Relaxed structures: Pt2Ga3 with Au on 4 of 8 Pt sites and Sn on 6 of 12 Ga sites

The cell and atoms relaxed within their starting symmetry. The learned potential PET-MAD chose the sites of any additives.

The crystal (Au4Ga6Pt4Sn6), relaxed in r2SCAN:
{"group": "P-1", "cell": {"a": 7.134, "b": 8.334, "c": 8.695, "alpha": 102.23, "beta": 111.29, "gamma": 109.89}, "sites": [["Au", "2i", 0.3699, 0.5516, 0.2921], ["Au", "2i", 0.3864, 0.5972, 0.9309], ["Ga", "2i", 0.0435, 0.7075, 0.8202], ["Ga", "2i", 0.2354, 0.0925, 0.9175], ["Ga", "2i", 0.4501, 0.8448, 0.2015], ["Pt", "2i", 0.1468, 0.9376, 0.1223], ["Pt", "2i", 0.1766, 0.8598, 0.6268], ["Sn", "2i", 0.0468, 0.6858, 0.2773], ["Sn", "2i", 0.2108, 0.1197, 0.4647], ["Sn", "2i", 0.4632, 0.7103, 0.6726]]}
